Relaxed structures: SrSiO3

In SrSiO3, one Sr atom in 8 was replaced by Mg, K or La. All runs used one cell of 40 atoms, in which the atoms and the lattice relaxed.

SrSiO3 (Pm-3m), relaxed in CAM-B3LYP:
{"group": "Pm-3m", "cell": {"a": 3.655}, "sites": [["O", "3d", 0, 0, 0.5], ["Si", "1a", 0, 0, 0], ["Sr", "1b", 0.5, 0.5, 0.5]]}

Mg substituting for Sr in SrSiO3 (Pm-3m), 1 in 8, relaxed in r2SCAN:
40
Lattice="0.0003 7.2773 -0.0003 -5.1595 -0.0004 5.1595 5.1451 0 5.1451" pbc="T T T"
Si -0.005 0.002 0.008
O -0.006 5.453 0.018
O 0.003 1.817 0.072
O -1.268 0.031 1.307
O 1.246 0.052 1.323
O -1.253 3.591 1.318
O 1.255 3.584 1.313
Mg 0.252 1.856 2.317
Si -2.538 0.028 2.576
Si 2.56 0.002 2.574
O -2.572 1.817 2.583
O 2.496 1.817 2.565
Si -2.539 3.607 2.577
Si 2.568 3.634 2.571
O -2.567 5.454 2.574
Sr -0.012 5.458 2.581
O 2.551 5.453 2.575
O 1.262 0.031 3.837
O 1.251 3.591 3.821
O -3.874 0.003 3.884
O -1.29 0.007 3.859
O 3.847 0.011 3.866
O -3.877 3.628 3.877
O -1.296 3.623 3.865
O 3.841 3.623 3.872
Si -0.008 0.028 5.107
Sr -2.561 1.814 5.13
O -0.014 1.817 5.14
Si -0.008 3.607 5.108
Si 5.143 3.634 5.146
Sr -2.581 5.456 5.149
O -0.006 5.454 5.136
Sr 2.561 1.815 5.153
Sr 2.555 5.456 5.158
O -1.316 0.003 6.442
O 1.283 0.004 6.431
O -1.309 3.628 6.446
O 1.29 3.627 6.424
Sr -0.008 1.814 7.722
Sr 0.004 5.458 7.71

Mg substituting for Sr in SrSiO3 (Pm-3m), 1 in 8, relaxed in PBEsol:
40
Lattice="0.0006 7.2669 -0.0006 -5.1494 -0.0009 5.1494 5.1382 0 5.1382" pbc="T T T"
Si -0.004 0.002 0.007
Si -0.003 3.628 0.003
O -0.003 5.447 0.014
O 0.004 1.815 0.062
O -1.264 0.033 1.306
O 1.251 0.047 1.314
O -1.254 3.589 1.314
O 1.257 3.583 1.308
Mg 0.221 1.84 2.344
Si -2.541 0.022 2.572
Si 2.558 0.002 2.569
O -2.565 1.813 2.577
O 2.503 1.815 2.561
Si -2.542 3.605 2.573
Si 2.562 3.628 2.568
O -2.562 5.446 2.567
Sr -0.01 5.45 2.575
O 2.551 5.447 2.569
O 1.259 0.033 3.829
O 1.251 3.589 3.819
O -3.867 0.001 3.873
O -1.287 0.007 3.852
O 3.844 0.009 3.859
O -1.29 3.619 3.855
O 3.841 3.62 3.863
Si -0.007 0.022 5.106
Sr -2.556 1.812 5.122
O -0.011 1.813 5.13
Sr 2.559 1.813 5.144
Si -0.008 3.605 5.107
Sr -2.573 5.447 5.139
O -0.001 5.446 5.128
Sr 2.556 5.448 5.148
O -1.307 0.001 6.432
O 1.285 0.003 6.419
O -1.303 3.626 6.435
O 1.29 3.624 6.414
Sr -0.005 1.812 7.708
Sr 0.005 5.449 7.698
O 1.268 3.626 9.006

Mg substituting for Sr in SrSiO3 (Pm-3m), 1 in 8, relaxed in r2SCAN+D3(BJ)-ATM:
40
Lattice="0.001 7.2592 -0.001 -5.1458 -0.0014 5.1458 5.1327 0 5.1327" pbc="T T T"
Si -0.004 0.003 0.009
Si -0.003 3.624 0.004
O -0.004 5.441 0.015
O 0.004 1.813 0.066
O -1.262 0.033 1.307
O 1.247 0.049 1.315
O -1.253 3.584 1.313
O 1.253 3.576 1.309
Mg 0.235 1.839 2.328
Si -2.534 0.025 2.57
Si 2.554 0.003 2.567
O -2.56 1.812 2.575
O 2.496 1.813 2.559
Si -2.535 3.599 2.57
Si 2.559 3.624 2.565
O -2.559 5.44 2.566
Sr -0.01 5.443 2.573
O 2.547 5.441 2.567
O -1.285 0.008 3.848
O 1.256 0.033 3.824
O 1.249 3.584 3.816
O -3.866 0.002 3.873
O 3.839 0.009 3.856
O -3.867 3.619 3.869
O -1.288 3.612 3.85
O 3.836 3.616 3.859
Si -0.007 0.025 5.097
Sr -2.555 1.81 5.117
O -0.012 1.812 5.123
Sr 2.556 1.811 5.139
Si -0.008 3.599 5.098
Sr -2.572 5.441 5.135
O -0.004 5.44 5.121
Sr 2.551 5.442 5.144
O -1.31 0.002 6.428
O 1.282 0.004 6.413
O -1.306 3.619 6.43
O 1.287 3.618 6.408
Sr -0.007 1.81 7.702
Sr 0.005 5.442 7.691

Mg substituting for Sr in SrSiO3 (Pm-3m), 1 in 8, relaxed in HSE06:
40
Lattice="0.0006 7.2593 -0.0006 -5.1471 -0.0009 5.1471 5.1324 0 5.1324" pbc="T T T"
Si -0.006 0.002 0.009
O -0.004 5.44 0.015
O 0.003 1.813 0.069
O -1.266 0.031 1.304
O 1.245 0.049 1.317
O -1.252 3.583 1.317
O 1.253 3.578 1.309
Mg 0.262 1.85 2.3
Si -2.534 0.025 2.57
Si 2.554 0.002 2.568
O -2.566 1.811 2.576
O 2.494 1.813 2.56
Si -2.536 3.598 2.571
Si 2.56 3.626 2.566
O -2.562 5.438 2.567
Sr -0.012 5.445 2.575
O 2.547 5.44 2.567
O 1.258 0.031 3.829
O 1.246 3.583 3.814
O -3.867 0.001 3.876
O -1.288 0.006 3.851
O 3.839 0.01 3.856
O -1.292 3.615 3.854
O 3.835 3.616 3.86
Si -0.008 0.025 5.096
Sr -2.553 1.81 5.116
O -0.014 1.811 5.128
Sr 2.554 1.811 5.141
Si -0.009 3.598 5.098
Si 5.129 3.626 5.134
Sr -2.573 5.442 5.135
O -0.005 5.438 5.124
Sr 2.549 5.442 5.146
O -1.314 0.001 6.43
O 1.28 0.003 6.415
O -1.306 3.621 6.434
O 1.286 3.62 6.409
Sr -0.007 1.809 7.702
Sr 0.004 5.444 7.69
O 1.26 3.621 9.001

Mg substituting for Sr in SrSiO3 (Pm-3m), 1 in 8, relaxed in CAM-B3LYP:
40
Lattice="0.0016 7.2692 -0.0016 -5.1608 -0.0022 5.1608 5.1387 0 5.1387" pbc="T T T"
Si -0.008 0 0.008
O -0.007 5.447 0.018
O 0.003 1.816 0.077
O -1.275 0.026 1.305
O 1.24 0.055 1.326
O -1.254 3.587 1.322
O 1.254 3.579 1.311
Mg 0.316 1.866 2.249
Si -2.533 0.028 2.575
Si 2.558 0 2.573
O -2.58 1.812 2.585
O 2.489 1.816 2.562
Si -2.535 3.599 2.576
Si 2.568 3.635 2.57
O -2.568 5.444 2.575
O 2.547 5.447 2.572
Sr -0.015 5.452 2.58
O 1.26 0.026 3.84
O 1.244 3.587 3.819
O -3.882 0.001 3.894
O -1.297 0.001 3.862
O 3.842 0.012 3.862
O -1.304 3.622 3.869
O 3.835 3.619 3.869
Si -0.009 0.028 5.099
Sr -2.557 1.81 5.122
O -0.02 1.812 5.146
Si -0.011 3.599 5.101
Si 5.134 3.635 5.136
Sr -2.581 5.449 5.147
O -0.01 5.444 5.133
Sr 2.554 1.813 5.15
Sr 2.547 5.449 5.157
O -1.329 0.001 6.448
O 1.275 0.002 6.429
O 1.285 3.622 6.419
O -1.318 3.623 6.453
Sr -0.013 1.809 7.717
Sr 0.003 5.451 7.701
O 1.251 3.623 9.022

La substituting for Sr in SrSiO3 (Pm-3m), 1 in 8, spin-polarized, relaxed in r2SCAN:
{"group": "Pm-3m", "cell": {"a": 7.387}, "sites": [["La", "1a", 0, 0, 0], ["O", "12i", 0, 0.2483, 0.2483], ["O", "12j", 0.2502, 0.2502, 0.5], ["Si", "8g", 0.2523, 0.2523, 0.2523], ["Sr", "1b", 0.5, 0.5, 0.5], ["Sr", "3c", 0, 0.5, 0.5], ["Sr", "3d", 0, 0, 0.5]]}

La substituting for Sr in SrSiO3 (Pm-3m), 1 in 8, spin-polarized, relaxed in PBEsol:
{"group": "Pm-3m", "cell": {"a": 7.372}, "sites": [["La", "1a", 0, 0, 0], ["O", "12i", 0, 0.248, 0.248], ["O", "12j", 0.2499, 0.2499, 0.5], ["Si", "8g", 0.252, 0.252, 0.252], ["Sr", "1b", 0.5, 0.5, 0.5], ["Sr", "3c", 0, 0.5, 0.5], ["Sr", "3d", 0, 0, 0.5]]}

La substituting for Sr in SrSiO3 (Pm-3m), 1 in 8, spin-polarized, relaxed in r2SCAN+D3(BJ)-ATM:
{"group": "Pm-3m", "cell": {"a": 7.371}, "sites": [["La", "1a", 0, 0, 0], ["O", "12i", 0, 0.2484, 0.2484], ["O", "12j", 0.2502, 0.2502, 0.5], ["Si", "8g", 0.2523, 0.2523, 0.2523], ["Sr", "1b", 0.5, 0.5, 0.5], ["Sr", "3c", 0, 0.5, 0.5], ["Sr", "3d", 0, 0, 0.5]]}
